Relaxed structures from a DFT study of the reaction OH* + EtSH → SEt* + H2O (surface group's replacement) on α-cristobalite SiO2(101) with 4.9 single silanols per nm²

They can include metastable forms and reference structures, such as a clean host or a free molecule. Learned potentials proposed many of the starting structures, and made any amorphous part.

A slab (C2H22O64SSi32), relaxed in r2SCAN+rVV10 with the first 40 atoms held:
121
Lattice="12.8567 0 0 -2.0524 12.6918 0 0 0 25" pbc="T T F"
H 7.08 2.814 6
H 3.353 5.987 6
H -0.375 9.16 6
H 8.755 12.333 6
H 1.73 0.184 6.474
H 10.859 3.357 6.474
H 7.132 6.53 6.474
H 3.405 9.703 6.474
O 5.86 1.102 7.332
O 2.133 4.275 7.332
O 11.262 7.448 7.332
O 7.535 10.621 7.332
Si 6.589 2.542 7.355
Si 2.862 5.715 7.355
Si -0.866 8.888 7.355
Si 8.264 12.061 7.355
Si 2.254 0.295 7.843
O 9.267 0.518 7.774
Si 11.383 3.467 7.843
O 5.539 3.691 7.774
Si 7.656 6.64 7.843
O 1.812 6.864 7.774
Si 3.929 9.813 7.843
O 10.941 10.037 7.774
O 0 2.816 7.898
O 9.129 5.989 7.898
O 5.402 9.162 7.898
O 1.675 12.335 7.898
Si 5.232 0.017 8.345
O 2.383 1.84 8.29
Si 1.505 3.19 8.345
O 11.512 5.013 8.29
Si 10.634 6.363 8.345
O 7.785 8.186 8.29
Si 6.907 9.536 8.345
O 4.058 11.358 8.29
O 7.806 2.577 8.414
O 4.078 5.75 8.414
O 0.351 8.923 8.414
O 9.481 12.096 8.414
Si 9.107 1.72 8.852
O 10.407 2.677 8.864
Si 5.379 4.894 8.853
O 6.681 5.848 8.863
Si 1.65 8.064 8.853
O 2.952 9.021 8.863
Si 10.778 11.237 8.853
O -0.774 12.191 8.864
O 5.226 0.642 9.837
O 1.521 3.835 9.819
O 10.656 7.008 9.822
O 6.938 10.183 9.819
O 1.462 7.477 10.346
O 10.565 10.661 10.346
O 8.927 1.152 10.355
O 5.198 4.334 10.359
O 0.073 2.167 11.242
O 9.199 5.345 11.234
O 5.449 8.527 11.208
Si 6.247 9.936 11.247
Si 4.567 0.433 11.297
Si 0.848 3.59 11.259
Si 9.98 6.766 11.26
O 1.715 11.717 11.311
O 3.589 1.667 11.645
O -0.18 4.795 11.584
O 8.955 7.969 11.589
O 5.232 11.148 11.569
Si 9.396 1.362 11.892
Si 5.663 4.563 11.894
Si 1.923 7.701 11.884
Si 11.043 10.861 11.881
O 3.399 7.101 12.145
O -0.351 10.226 12.102
O 10.867 0.766 12.159
O 7.131 3.949 12.163
O 2.036 9.269 12.239
O 9.493 2.927 12.278
O 5.788 6.131 12.264
O -1.682 12.425 12.255
O 5.75 0.432 12.409
Si 12.423 1.125 12.385
O 2.006 3.63 12.381
Si 8.682 4.317 12.381
O 11.135 6.785 12.392
Si 4.941 7.501 12.364
O 7.394 9.948 12.388
Si 1.18 10.631 12.398
Si -0.4 5.915 12.736
Si 8.718 9.087 12.74
Si 5.022 12.254 12.731
O 8.337 0.569 12.827
Si 3.335 2.799 12.786
O 0.873 6.907 12.827
O 9.984 10.087 12.832
O 4.611 3.797 12.852
O -0.186 1.805 13.845
O 8.924 5.007 13.841
O 5.174 8.221 13.812
O 1.306 11.227 13.898
O -0.759 5.186 14.149
H 0.715 1.74 14.195
O 2.972 2.159 14.222
H 9.841 4.997 14.152
H 6.08 8.179 14.151
O 8.361 8.355 14.151
H 4.967 10.571 14.216
H 2.189 11.423 14.228
O 4.745 11.509 14.155
H 6.586 2.225 14.268
H -0.361 4.324 14.319
H 8.728 7.477 14.303
H 3.68 1.795 14.796
C 6.669 2.36 15.347
H 8.791 2.681 15.346
H 8.325 1.005 15.648
H 6.389 3.393 15.563
H 5.826 0.166 15.743
C 8.063 2.043 15.852
S 5.374 1.361 16.164
H 8.139 2.213 16.926

A slab (C2H22O64SSi32), relaxed in r2SCAN+rVV10 with the first 40 atoms held:
121
Lattice="12.8567 0 0 -2.0524 12.6918 0 0 0 25" pbc="T T F"
H 7.08 2.814 6
H 3.353 5.987 6
H -0.375 9.16 6
H 8.755 12.333 6
H 1.73 0.184 6.474
H 10.859 3.357 6.474
H 7.132 6.53 6.474
H 3.405 9.703 6.474
O 5.86 1.102 7.332
O 2.133 4.275 7.332
O 11.262 7.448 7.332
O 7.535 10.621 7.332
Si 6.589 2.542 7.355
Si 2.862 5.715 7.355
Si -0.866 8.888 7.355
Si 8.264 12.061 7.355
Si 2.254 0.295 7.843
O 9.267 0.518 7.774
Si 11.383 3.467 7.843
O 5.539 3.691 7.774
Si 7.656 6.64 7.843
O 1.812 6.864 7.774
Si 3.929 9.813 7.843
O 10.941 10.037 7.774
O 0 2.816 7.898
O 9.129 5.989 7.898
O 5.402 9.162 7.898
O 1.675 12.335 7.898
Si 5.232 0.017 8.345
O 2.383 1.84 8.29
Si 1.505 3.19 8.345
O 11.512 5.013 8.29
Si 10.634 6.363 8.345
O 7.785 8.186 8.29
Si 6.907 9.536 8.345
O 4.058 11.358 8.29
O 7.806 2.577 8.414
O 4.078 5.75 8.414
O 0.351 8.923 8.414
O 9.481 12.096 8.414
Si 9.108 1.722 8.848
O 10.408 2.679 8.863
Si 5.377 4.89 8.853
O 6.679 5.847 8.864
Si 1.65 8.068 8.855
O 2.955 9.019 8.864
Si 10.776 11.237 8.85
O -0.774 12.188 8.865
O 5.268 0.635 9.834
O 1.537 3.833 9.822
O 10.667 7.008 9.822
O 6.905 10.161 9.835
O 8.938 1.153 10.349
O 5.185 4.295 10.343
O 10.534 10.669 10.342
O 1.454 7.52 10.364
O 0.118 2.132 11.225
O 9.175 5.352 11.204
O 1.753 11.657 11.241
Si 4.599 0.376 11.276
Si 0.879 3.561 11.264
Si 9.982 6.755 11.253
O 5.467 8.531 11.311
Si 6.26 9.945 11.297
O 3.581 1.592 11.592
O -0.16 4.751 11.605
O 8.973 7.965 11.594
O 5.269 11.169 11.647
Si 9.427 1.388 11.873
Si 5.659 4.503 11.879
Si 1.916 7.702 11.906
Si 11.056 10.844 11.864
O -0.333 10.201 12.005
O 10.89 0.765 12.137
O 7.139 3.906 12.123
O 3.387 7.084 12.139
O 9.548 2.957 12.238
O 5.764 6.073 12.234
O -1.661 12.403 12.269
O 5.745 0.397 12.418
Si 12.446 1.106 12.372
O 2.038 3.585 12.392
Si 8.679 4.312 12.35
O 11.135 6.738 12.39
Si 4.935 7.447 12.397
O 2.017 9.251 12.359
O 7.443 9.96 12.403
Si 1.18 10.64 12.373
Si 3.353 2.705 12.746
Si -0.397 5.878 12.742
O 8.366 0.637 12.828
O 4.621 3.709 12.834
O 0.865 6.885 12.831
Si 8.75 9.077 12.751
O 10.03 10.062 12.843
Si 5.058 12.308 12.786
O -0.174 1.803 13.828
O 8.896 5.013 13.809
O 1.287 11.411 13.791
O 5.11 8.034 13.902
H 0.734 1.759 14.162
O 3.006 1.963 14.153
H 9.795 4.96 14.161
O -0.727 5.158 14.168
H 6.012 8.156 14.223
O 8.41 8.342 14.164
H 3.33 1.059 14.258
H -0.401 4.258 14.287
H 8.71 7.432 14.272
O 4.855 11.664 14.259
H 1.725 10.941 14.545
H 5.634 11.543 14.803
H 0.942 8.386 14.964
H 3.534 9.267 15.022
H 2.888 6.794 15.145
H 1.437 6.147 15.918
C 1.519 8.293 15.885
C 2.191 6.936 15.972
S 2.693 9.689 15.986
H 0.835 8.453 16.72
H 2.746 6.831 16.905

A slab (C2H22O64SSi32), relaxed in r2SCAN+rVV10 with the first 40 atoms held:
121
Lattice="12.8567 0 0 -2.0524 12.6918 0 0 0 25" pbc="T T F"
H 7.08 2.814 6
H 3.353 5.987 6
H -0.375 9.16 6
H 8.755 12.333 6
H 1.73 0.184 6.474
H 10.859 3.357 6.474
H 7.132 6.53 6.474
H 3.405 9.703 6.474
O 5.86 1.102 7.332
O 2.133 4.275 7.332
O 11.262 7.448 7.332
O 7.535 10.621 7.332
Si 6.589 2.542 7.355
Si 2.862 5.715 7.355
Si -0.866 8.888 7.355
Si 8.264 12.061 7.355
Si 2.254 0.294 7.843
O 9.266 0.518 7.774
Si 11.383 3.467 7.843
O 5.539 3.691 7.774
Si 7.656 6.64 7.843
O 1.812 6.864 7.774
Si 3.929 9.813 7.843
O 10.942 10.037 7.774
O 0 2.816 7.898
O 9.129 5.989 7.898
O 5.402 9.162 7.898
O 1.675 12.335 7.898
Si 5.232 0.017 8.345
O 2.383 1.84 8.29
Si 1.505 3.19 8.345
O 11.512 5.013 8.29
Si 10.634 6.363 8.345
O 7.785 8.186 8.29
Si 6.907 9.536 8.345
O 4.058 11.358 8.29
O 7.806 2.577 8.414
O 4.078 5.75 8.414
O 0.351 8.923 8.414
O 9.48 12.096 8.414
Si 9.107 1.719 8.851
O 10.407 2.677 8.865
Si 5.378 4.893 8.853
O 6.68 5.848 8.863
Si 1.65 8.064 8.852
O 2.952 9.021 8.863
Si 10.778 11.237 8.851
O -0.775 12.192 8.864
O 5.228 0.648 9.834
O 1.519 3.836 9.82
O 10.65 7.008 9.824
O 6.936 10.186 9.819
O 8.929 1.137 10.348
O 1.468 7.476 10.346
O 10.571 10.653 10.341
O 5.2 4.325 10.355
O 5.463 8.532 11.222
Si 4.576 0.445 11.297
O 0.073 2.184 11.259
Si 0.856 3.602 11.268
O 9.206 5.357 11.259
Si 9.986 6.777 11.271
Si 6.254 9.943 11.253
O 1.732 11.726 11.317
O 3.593 1.675 11.646
O -0.163 4.813 11.599
O 8.969 7.984 11.608
O 5.237 11.153 11.581
Si 9.413 1.352 11.88
Si 5.68 4.554 11.885
Si 1.946 7.704 11.877
Si 11.067 10.865 11.868
O 10.882 0.746 12.139
O 7.146 3.931 12.145
O 3.417 7.094 12.134
O -0.329 10.222 12.085
O 9.519 2.92 12.246
O 5.812 6.124 12.244
O 2.066 9.274 12.224
O -1.649 12.432 12.224
O 5.766 0.456 12.401
Si 12.434 1.117 12.381
O 2.019 3.638 12.386
Si 8.696 4.3 12.381
O 11.148 6.801 12.396
Si 4.96 7.489 12.364
O 7.406 9.964 12.389
Si 1.201 10.629 12.392
Si -0.384 5.939 12.744
Si 8.736 9.116 12.747
Si 5.029 12.271 12.732
O 8.356 0.571 12.826
Si 3.349 2.806 12.789
O 0.893 6.927 12.832
O 10.008 10.107 12.831
O 4.63 3.799 12.852
O 5.19 8.181 13.824
O -0.19 1.758 13.858
O 8.926 4.942 13.862
O 1.319 11.209 13.899
H 0.707 1.691 14.213
O 3 2.167 14.228
H 9.842 4.942 14.172
O -0.744 5.234 14.168
H 6.092 8.127 14.169
O 8.373 8.421 14.175
H 2.204 11.377 14.24
O 4.727 11.546 14.163
H 6.685 2.255 14.268
H 5.029 10.637 14.273
H -0.257 4.441 14.415
H 8.876 7.648 14.444
H 3.726 1.858 14.812
C 6.78 2.391 15.345
H 8.917 2.588 15.337
H 6.56 3.438 15.558
H 8.356 0.944 15.65
H 5.827 0.246 15.761
C 8.154 1.997 15.849
S 5.436 1.466 16.172
H 8.243 2.168 16.922

A slab (C2H20O63SSi32), relaxed in r2SCAN+rVV10 with the first 40 atoms held:
118
Lattice="12.8567 0 0 -2.0524 12.6918 0 0 0 25" pbc="T T F"
H 7.08 2.814 6
H 3.353 5.987 6
H -0.375 9.16 6
H 8.755 12.333 6
H 1.73 0.184 6.474
H 10.859 3.357 6.474
H 7.132 6.53 6.474
H 3.405 9.703 6.474
O 5.86 1.102 7.332
O 2.133 4.275 7.332
O 11.262 7.448 7.332
O 7.535 10.621 7.332
Si 6.589 2.542 7.355
Si 2.862 5.715 7.355
Si -0.866 8.888 7.355
Si 8.264 12.061 7.355
Si 2.254 0.295 7.843
O 9.267 0.518 7.774
Si 11.383 3.467 7.843
O 5.539 3.691 7.774
Si 7.656 6.64 7.843
O 1.812 6.864 7.774
Si 3.929 9.813 7.843
O 10.941 10.037 7.774
O 0 2.816 7.898
O 9.129 5.989 7.898
O 5.402 9.162 7.898
O 1.675 12.335 7.898
Si 5.232 0.017 8.345
O 2.383 1.84 8.29
Si 1.505 3.19 8.345
O 11.512 5.013 8.29
Si 10.634 6.363 8.345
O 7.785 8.186 8.29
Si 6.907 9.536 8.345
O 4.058 11.358 8.29
O 7.806 2.577 8.414
O 4.078 5.75 8.414
O 0.351 8.923 8.414
O 9.481 12.096 8.414
Si 10.777 11.238 8.848
Si 9.109 1.721 8.852
O 10.409 2.678 8.862
Si 5.377 4.892 8.855
O 6.68 5.847 8.863
Si 1.648 8.063 8.85
O 2.951 9.02 8.866
O -0.772 12.188 8.867
O 5.251 0.633 9.839
O 1.534 3.846 9.814
O 10.674 7.015 9.817
O 6.908 10.163 9.834
O 1.433 7.475 10.339
O 10.55 10.667 10.343
O 8.947 1.157 10.356
O 5.191 4.314 10.353
O 0.166 2.119 11.226
O 9.205 5.347 11.201
Si 4.63 0.401 11.306
Si 0.888 3.569 11.258
Si 9.998 6.757 11.252
O 5.475 8.532 11.31
Si 6.272 9.942 11.301
O 1.803 11.664 11.323
O 3.602 1.6 11.645
O -0.179 4.73 11.607
O 8.986 7.963 11.592
O 5.283 11.166 11.657
Si 9.444 1.387 11.883
Si 5.679 4.528 11.886
Si 1.928 7.646 11.87
Si 11.055 10.845 11.867
O -0.33 10.198 12.034
O 10.917 0.778 12.127
O 7.156 3.918 12.113
O 3.402 7.035 12.064
O 9.558 2.956 12.25
O 5.795 6.094 12.256
O 2.027 9.209 12.277
O -1.647 12.396 12.283
O 5.791 0.419 12.426
Si 12.471 1.111 12.376
O 2.061 3.632 12.367
Si 8.696 4.316 12.351
O 11.159 6.754 12.38
Si 4.927 7.451 12.393
O 7.458 9.943 12.401
Si 1.198 10.589 12.371
Si -0.395 5.867 12.742
O 8.401 0.624 12.84
Si 3.363 2.754 12.763
O 4.642 3.738 12.845
O 0.892 6.843 12.821
Si 8.762 9.063 12.762
O 10.039 10.061 12.849
Si 5.096 12.3 12.81
O -0.14 1.804 13.831
O 8.908 5.033 13.803
O 4.996 8.063 13.89
H 0.783 1.83 14.128
O 2.972 2.074 14.188
H 9.804 4.979 14.164
O -0.757 5.168 14.167
H 8.654 7.375 14.224
H 5.857 8.317 14.24
O 8.473 8.322 14.176
H 3.277 1.164 14.335
H -0.392 4.293 14.339
H -0.122 8.751 14.31
S 1.416 11.453 14.309
O 4.99 11.669 14.29
H 4.192 11.182 14.522
H -0.91 11.071 14.806
C 0.017 10.698 15.243
C 0.049 9.185 15.295
H 1.006 8.819 15.669
H -0.744 8.829 15.956
H 0.118 11.135 16.237

A slab (C2H20O63SSi32), relaxed in r2SCAN+rVV10 with the first 40 atoms held:
118
Lattice="12.8567 0 0 -2.0524 12.6918 0 0 0 25" pbc="T T F"
H 7.08 2.814 6
H 3.353 5.987 6
H -0.375 9.16 6
H 8.755 12.333 6
H 1.73 0.184 6.474
H 10.859 3.357 6.474
H 7.132 6.53 6.474
H 3.405 9.703 6.474
O 5.86 1.102 7.332
O 2.133 4.275 7.332
O 11.262 7.448 7.332
O 7.535 10.621 7.332
Si 6.589 2.542 7.355
Si 2.862 5.715 7.355
Si -0.866 8.888 7.355
Si 8.264 12.061 7.355
Si 2.254 0.295 7.843
O 9.267 0.518 7.774
Si 11.383 3.467 7.843
O 5.539 3.691 7.774
Si 7.656 6.64 7.843
O 1.812 6.864 7.774
Si 3.929 9.813 7.843
O 10.941 10.037 7.774
O 0 2.816 7.898
O 9.129 5.989 7.898
O 5.402 9.162 7.898
O 1.675 12.335 7.898
Si 5.232 0.017 8.345
O 2.383 1.84 8.29
Si 1.505 3.19 8.345
O 11.512 5.013 8.29
Si 10.634 6.363 8.345
O 7.785 8.186 8.29
Si 6.907 9.536 8.345
O 4.058 11.358 8.29
O 7.806 2.577 8.414
O 4.078 5.75 8.414
O 0.351 8.923 8.414
O 9.481 12.096 8.414
Si 10.777 11.238 8.849
Si 9.108 1.721 8.852
O 10.409 2.677 8.862
Si 5.377 4.892 8.855
O 6.68 5.847 8.863
Si 1.648 8.063 8.85
O 2.951 9.02 8.866
O -0.772 12.188 8.866
O 5.248 0.63 9.84
O 1.534 3.847 9.814
O 10.673 7.015 9.817
O 6.91 10.164 9.833
O 1.434 7.476 10.34
O 10.555 10.667 10.344
O 8.945 1.158 10.356
O 5.191 4.312 10.352
O 0.161 2.123 11.226
O 9.202 5.349 11.202
Si 4.625 0.403 11.307
Si 0.886 3.572 11.258
Si 9.996 6.759 11.251
O 5.464 8.537 11.299
Si 6.266 9.944 11.297
O 1.792 11.669 11.329
O 3.6 1.605 11.645
O -0.18 4.734 11.605
O 8.983 7.965 11.591
O 5.282 11.173 11.648
Si 9.44 1.389 11.883
Si 5.677 4.531 11.884
Si 1.927 7.648 11.871
Si 11.052 10.848 11.87
O 10.913 0.78 12.13
O 7.153 3.921 12.116
O 3.4 7.038 12.071
O -0.335 10.198 12.052
O 5.794 6.098 12.247
O 9.554 2.958 12.251
O 2.025 9.212 12.276
O -1.649 12.4 12.283
O 5.786 0.419 12.428
Si 12.467 1.114 12.375
O 2.057 3.634 12.368
Si 8.694 4.318 12.353
O 11.156 6.756 12.381
Si 4.927 7.456 12.387
O 7.448 9.939 12.402
Si 1.196 10.591 12.378
Si -0.397 5.87 12.741
O 8.396 0.626 12.841
Si 3.361 2.759 12.763
O 4.639 3.744 12.844
O 0.888 6.849 12.822
Si 8.756 9.065 12.76
O 10.028 10.068 12.847
Si 5.092 12.3 12.807
O -0.144 1.81 13.83
O 8.908 5.035 13.804
O 5.013 8.068 13.883
H 0.779 1.834 14.127
O 2.971 2.079 14.189
H 9.804 4.981 14.164
O -0.755 5.169 14.166
H 8.661 7.379 14.226
H 5.879 8.313 14.228
O 8.474 8.324 14.176
H 3.281 1.172 14.34
H -0.395 4.291 14.332
H -0.082 8.74 14.341
S 1.426 11.453 14.317
O 4.987 11.659 14.284
H 4.184 11.178 14.51
H -0.894 11.054 14.833
C 0.085 9.18 15.323
C 0.04 10.692 15.265
H 1.043 8.823 15.7
H -0.704 8.818 15.986
H 0.143 11.135 16.256

A slab (C2H20O63SSi32), relaxed in r2SCAN+rVV10 with the first 40 atoms held:
118
Lattice="12.8567 0 0 -2.0524 12.6918 0 0 0 25" pbc="T T F"
H 7.08 2.814 6
H 3.353 5.987 6
H -0.375 9.16 6
H 8.755 12.333 6
H 1.73 0.184 6.474
H 10.859 3.357 6.474
H 7.132 6.53 6.474
H 3.405 9.703 6.474
O 5.86 1.102 7.332
O 2.133 4.275 7.332
O 11.262 7.448 7.332
O 7.535 10.621 7.332
Si 6.589 2.542 7.355
Si 2.862 5.715 7.355
Si -0.866 8.888 7.355
Si 8.264 12.061 7.355
Si 2.254 0.295 7.843
O 9.267 0.518 7.774
Si 11.383 3.467 7.843
O 5.539 3.691 7.774
Si 7.656 6.64 7.843
O 1.812 6.864 7.774
Si 3.929 9.813 7.843
O 10.941 10.037 7.774
O 0 2.816 7.898
O 9.129 5.989 7.898
O 5.402 9.162 7.898
O 1.675 12.335 7.898
Si 5.232 0.017 8.345
O 2.383 1.84 8.29
Si 1.505 3.19 8.345
O 11.512 5.013 8.29
Si 10.634 6.363 8.345
O 7.785 8.186 8.29
Si 6.907 9.536 8.345
O 4.058 11.358 8.29
O 7.806 2.577 8.414
O 4.078 5.75 8.414
O 0.351 8.923 8.414
O 9.481 12.096 8.414
Si 1.647 8.062 8.848
Si 10.777 11.238 8.849
Si 9.108 1.721 8.853
O 10.409 2.677 8.862
Si 5.378 4.892 8.853
O 6.68 5.848 8.862
O 2.949 9.02 8.867
O -0.772 12.189 8.866
O 5.235 0.628 9.84
O 1.544 3.846 9.815
O 10.679 7.017 9.816
O 6.911 10.165 9.833
O 1.43 7.461 10.332
O 10.554 10.668 10.342
O 8.942 1.16 10.358
O 5.199 4.316 10.352
O 0.175 2.126 11.227
O 9.22 5.349 11.204
Si 4.634 0.432 11.321
Si 0.895 3.575 11.26
Si 10.008 6.762 11.254
O 5.458 8.561 11.317
Si 6.276 9.959 11.303
O 1.779 11.715 11.395
O -0.168 4.741 11.601
O 8.992 7.964 11.595
O 3.622 1.644 11.66
O 5.301 11.196 11.652
Si 9.457 1.386 11.88
Si 5.7 4.551 11.877
Si 1.936 7.634 11.857
Si 11.078 10.843 11.861
O 3.409 7.016 12.046
O -0.308 10.186 12
O 10.931 0.772 12.102
O 7.169 3.928 12.113
O 9.571 2.956 12.248
O 5.822 6.121 12.229
O 2.051 9.199 12.249
O -1.623 12.398 12.27
O 5.821 0.475 12.411
Si 12.482 1.104 12.366
O 2.059 3.644 12.38
Si 8.712 4.317 12.352
O 11.169 6.76 12.383
Si 4.926 7.459 12.383
O 7.464 9.946 12.401
Si 1.214 10.571 12.388
Si -0.385 5.872 12.742
Si 3.38 2.8 12.772
O 0.9 6.854 12.829
Si 8.775 9.072 12.761
O 10.053 10.066 12.84
Si 5.103 12.325 12.808
O 8.428 0.625 12.856
O 4.656 3.786 12.85
O -0.15 1.8 13.824
O 8.923 5.028 13.807
O 4.97 8.045 13.892
H 0.753 1.761 14.171
O 2.997 2.149 14.215
H 9.818 4.977 14.169
O -0.735 5.158 14.165
H 8.672 7.391 14.23
H 5.814 8.344 14.246
O 8.496 8.337 14.18
H -0.396 4.266 14.303
H -0.564 8.936 14.28
O 4.935 11.684 14.279
S 1.459 11.291 14.37
H 4.05 11.351 14.48
H 3.525 1.42 14.555
H 1.844 9 15.005
C -0.296 9.27 15.282
C 1.138 9.756 15.347
H -0.994 10.055 15.574
H -0.423 8.424 15.962
H 1.416 10.04 16.362

A slab (C2H20O63SSi32), relaxed in r2SCAN+rVV10 with the first 40 atoms held:
118
Lattice="12.8567 0 0 -2.0524 12.6918 0 0 0 25" pbc="T T F"
H 7.08 2.814 6
H 3.353 5.987 6
H -0.375 9.16 6
H 8.755 12.333 6
H 1.73 0.184 6.474
H 10.859 3.357 6.474
H 7.132 6.53 6.474
H 3.405 9.703 6.474
O 5.86 1.102 7.332
O 2.133 4.275 7.332
O 11.262 7.448 7.332
O 7.535 10.621 7.332
Si 6.589 2.542 7.355
Si 2.862 5.715 7.355
Si -0.866 8.888 7.355
Si 8.264 12.061 7.355
Si 2.254 0.294 7.843
O 9.266 0.518 7.774
Si 11.383 3.467 7.843
O 5.539 3.691 7.774
Si 7.656 6.64 7.843
O 1.812 6.864 7.774
Si 3.929 9.813 7.843
O 10.942 10.037 7.774
O 0 2.816 7.898
O 9.129 5.989 7.898
O 5.402 9.162 7.898
O 1.675 12.335 7.898
Si 5.232 0.017 8.345
O 2.383 1.84 8.29
Si 1.505 3.19 8.345
O 11.512 5.013 8.29
Si 10.634 6.363 8.345
O 7.785 8.186 8.29
Si 6.907 9.536 8.345
O 4.058 11.358 8.29
O 7.806 2.577 8.414
O 4.078 5.75 8.414
O 0.351 8.923 8.414
O 9.48 12.096 8.414
Si 1.647 8.062 8.848
Si 10.777 11.238 8.849
Si 9.108 1.72 8.853
O 10.409 2.677 8.863
Si 5.378 4.893 8.853
O 6.68 5.849 8.862
O 2.95 9.02 8.866
O -0.773 12.189 8.866
O 5.236 0.629 9.839
O 1.542 3.842 9.819
O 10.677 7.019 9.816
O 6.912 10.17 9.83
O 1.432 7.459 10.33
O 10.554 10.661 10.339
O 8.94 1.156 10.357
O 5.204 4.317 10.353
O 0.177 2.128 11.242
O 9.239 5.344 11.214
Si 4.64 0.437 11.322
Si 0.901 3.574 11.269
Si 10.017 6.763 11.259
O 5.48 8.561 11.323
Si 6.287 9.964 11.304
O 1.784 11.721 11.403
O -0.157 4.744 11.618
O 8.996 7.959 11.607
O 3.63 1.652 11.662
O 5.304 11.194 11.657
Si 1.952 7.635 11.849
Si 9.465 1.375 11.876
Si 5.715 4.551 11.875
Si 11.091 10.834 11.855
O 3.425 7.014 12.028
O -0.294 10.177 11.985
O 10.938 0.755 12.087
O 7.183 3.924 12.104
O 9.585 2.944 12.244
O 5.839 6.12 12.228
O 2.072 9.201 12.237
O -1.609 12.39 12.258
O 5.831 0.483 12.408
Si 12.486 1.089 12.367
O 2.067 3.641 12.388
Si 8.727 4.306 12.354
O 11.184 6.771 12.382
Si 4.939 7.455 12.38
O 7.483 9.962 12.393
Si 1.225 10.566 12.384
Si -0.37 5.886 12.748
Si 3.395 2.806 12.776
O 0.921 6.86 12.829
Si 8.783 9.078 12.762
O 10.073 10.057 12.84
Si 5.107 12.326 12.809
O 8.438 0.618 12.858
O 4.672 3.791 12.852
O -0.16 1.759 13.837
O 8.933 5.004 13.814
O 4.969 8.035 13.892
H 0.732 1.693 14.203
O 3.027 2.159 14.224
H 9.827 4.949 14.179
O -0.727 5.198 14.18
O 8.484 8.359 14.186
H 8.696 7.422 14.262
H 5.808 8.339 14.253
H -0.512 8.884 14.266
O 4.925 11.687 14.28
H -0.322 4.346 14.376
S 1.453 11.262 14.377
H 4.033 11.368 14.475
H 3.619 1.505 14.606
H 1.925 8.966 14.931
C -0.214 9.165 15.276
C 1.207 9.691 15.316
H -0.923 9.908 15.642
H -0.288 8.274 15.905
H 1.507 9.952 16.331

A slab (C2H20O63SSi32), relaxed in r2SCAN+rVV10 with the first 40 atoms held:
118
Lattice="12.8567 0 0 -2.0524 12.6918 0 0 0 25" pbc="T T F"
H 7.08 2.814 6
H 3.353 5.987 6
H -0.375 9.16 6
H 8.755 12.333 6
H 1.73 0.184 6.474
H 10.859 3.357 6.474
H 7.132 6.53 6.474
H 3.405 9.703 6.474
O 5.86 1.102 7.332
O 2.133 4.275 7.332
O 11.262 7.448 7.332
O 7.535 10.621 7.332
Si 6.589 2.542 7.355
Si 2.862 5.715 7.355
Si -0.866 8.888 7.355
Si 8.264 12.061 7.355
Si 2.254 0.295 7.843
O 9.267 0.518 7.774
Si 11.383 3.467 7.843
O 5.539 3.691 7.774
Si 7.656 6.64 7.843
O 1.812 6.864 7.774
Si 3.929 9.813 7.843
O 10.941 10.037 7.774
O 0 2.816 7.898
O 9.129 5.989 7.898
O 5.402 9.162 7.898
O 1.675 12.335 7.898
Si 5.232 0.017 8.345
O 2.383 1.84 8.29
Si 1.505 3.19 8.345
O 11.512 5.013 8.29
Si 10.634 6.363 8.345
O 7.785 8.186 8.29
Si 6.907 9.536 8.345
O 4.058 11.358 8.29
O 7.806 2.577 8.414
O 4.078 5.75 8.414
O 0.351 8.923 8.414
O 9.481 12.096 8.414
Si 9.107 1.721 8.849
Si 10.78 11.239 8.849
O 10.408 2.677 8.863
Si 5.376 4.891 8.854
O 6.679 5.847 8.864
Si 1.649 8.066 8.855
O 2.954 9.019 8.864
O -0.773 12.193 8.864
O 5.264 0.648 9.829
O 1.536 3.837 9.82
O 10.642 7.005 9.825
O 6.924 10.155 9.833
O 8.937 1.141 10.349
O 5.174 4.307 10.346
O 10.576 10.67 10.345
O 1.444 7.517 10.36
O 0.081 2.175 11.228
O 1.788 11.647 11.245
Si 4.604 0.382 11.271
Si 0.87 3.589 11.262
O 9.185 5.38 11.276
Si 9.989 6.786 11.282
O 5.464 8.535 11.321
Si 6.284 9.929 11.292
O 3.575 1.577 11.613
O -0.144 4.793 11.604
O 8.992 8.006 11.627
O 5.278 11.165 11.603
Si 9.43 1.389 11.871
Si 5.663 4.499 11.88
Si 1.942 7.685 11.893
Si 11.085 10.884 11.867
O 10.887 0.755 12.145
O 7.137 3.879 12.088
O 3.41 7.052 12.079
O -0.306 10.242 12.062
O 9.547 2.955 12.222
O -1.627 12.451 12.234
O 5.776 6.06 12.268
O 2.071 9.244 12.324
O 5.766 0.399 12.402
Si 12.44 1.13 12.368
O 2.035 3.587 12.384
Si 8.666 4.304 12.376
O 11.17 6.785 12.385
Si 4.947 7.436 12.405
O 7.449 9.954 12.406
Si 1.225 10.62 12.372
Si 3.346 2.713 12.747
Si 5.077 12.291 12.75
O 8.365 0.634 12.838
O 4.625 3.698 12.832
Si -0.38 5.913 12.755
O 0.898 6.9 12.846
Si 8.791 9.124 12.79
O 10.042 10.144 12.847
O -0.188 1.805 13.835
O 1.358 11.343 13.83
O 8.793 4.918 13.871
O 5.213 7.968 13.911
H 5.1 8.907 14.124
H 0.722 1.781 14.164
O 2.987 1.992 14.165
H 9.679 5.112 14.199
O -0.724 5.19 14.17
H 3.323 1.098 14.295
H -0.404 4.292 14.303
O 8.662 8.464 14.259
H 2.167 11.19 14.333
H 7.957 7.824 14.395
H 7.81 11.876 14.471
S 4.807 11.303 14.618
C 7.47 11.626 15.476
H 8.013 0.495 15.574
H 7.551 10.547 15.604
C 6.056 12.111 15.714
H 8.141 12.109 16.19
H 5.709 11.869 16.718
